Relaxed surfaces of BiTaO4 (Pnna)

Miller indices refer to the conventional cell with roughly a = 5.6 Å, b = 11.8 Å, c = 5.0 Å. A slab's termination, or an adsorbate's site, needn't be the most stable one. Unless it was free, the lattice is the bulk crystal's, which may come from another functional.

A (010) slab with H added as an adsorbate (Bi4HO16Ta4, net moment 1 μB), relaxed in r2SCAN with the first 17 atoms held:
25
Lattice="4.984 0 0 0 5.6596 0 0 0 26.7021" pbc="T T F"
Bi 4.007 4.528 6.874
O 3.192 2.586 7.286
O 2.143 5.216 7.423
O 4.774 0.585 8.457
O 0.085 3.673 8.557
Ta 3.746 2.092 9.028
Ta 1.398 5.025 9.196
O 2.314 1.022 9.764
O 2.629 3.744 9.765
O 4.604 2.357 10.852
O 0.525 5.165 11
Bi 1.062 1.441 12.119
Bi 3.922 4.219 12.083
O 4.459 0.494 13.202
O 0.38 3.302 13.35
O 2.355 1.916 14.437
O 2.67 4.637 14.438
Ta 3.599 0.618 15.064
Ta 1.231 3.526 15.119
O 0.061 4.884 15.634
O 0.034 1.922 15.851
O 2.817 0.558 16.804
O 2.073 3.359 16.896
H 3.033 3.319 16.971
Bi 0.932 0.958 17.619
